Relaxed point defects in CuAlSi2P4 (I-42m)

Each is one defect in a periodic cell, named by the atoms that it adds and removes. Nearby atoms may have rearranged, and its site needn't be the most stable one. Unless it was free, the lattice is the bulk crystal's, which may come from another functional.

One Cu vacancy (Al8Cu7P32Si16), relaxed in r2SCAN:
63
Lattice="-10.4583 0 0 5.2291 5.2291 10.7931 0 20.9165 21.5862" pbc="T T T"
Cu -5.229 0 0
P -9.274 1.185 1.325
P -3.947 1.261 1.361
Si -10.433 2.584 2.679
P -9.112 3.881 4.027
P -3.88 3.88 4.029
Cu -7.842 2.616 5.393
Al -5.229 5.229 5.397
Al 0 5.229 5.397
P -6.578 3.88 6.762
P -1.349 3.883 6.766
Si -2.645 5.204 8.114
Si -7.813 5.254 8.114
Si -5.254 7.813 8.114
Si -0.003 7.838 8.103
P -1.282 6.49 9.432
P -6.414 6.414 9.468
Al -7.8 7.8 10.762
Al -2.658 7.8 10.824
Cu -5.229 10.458 10.793
Cu 0 10.458 10.793
P -1.277 9.182 12.146
P -9.182 11.735 12.146
P -6.49 9.176 12.154
P -3.968 11.74 12.154
Si 0.003 7.838 13.483
Si -7.838 10.455 13.483
Si -2.62 10.461 13.483
P -6.575 11.807 14.82
P -1.349 11.808 14.822
P -9.11 14.341 14.82
P -3.88 14.338 14.825
Cu -2.616 13.074 16.193
Cu 2.613 13.071 16.186
Al -5.229 15.687 16.189
Al 0 15.687 16.19
P -3.881 11.805 17.56
P 1.349 11.807 17.555
P -6.578 14.338 17.558
P -1.346 14.339 17.56
Si -2.609 15.69 18.897
Si 2.609 15.684 18.897
Si -5.226 18.307 18.897
P -3.953 14.411 20.233
P 1.261 14.405 20.225
P -6.506 16.964 20.233
P -1.261 16.97 20.225
Al -7.887 18.346 21.555
Al -2.571 18.346 21.617
P -6.511 19.655 22.947
P -1.185 19.732 22.911
Si -5.232 18.307 24.276
Si -0.025 18.332 24.265
Si -7.874 20.942 24.265
Si -2.584 20.891 24.265
P -6.578 22.263 25.613
P -1.349 22.265 25.618
Cu -2.613 23.53 26.986
P -3.883 22.265 28.353
P 1.349 22.266 28.351
Si -5.204 23.562 29.7
P 1.282 24.885 31.018
P -4.044 24.961 31.054
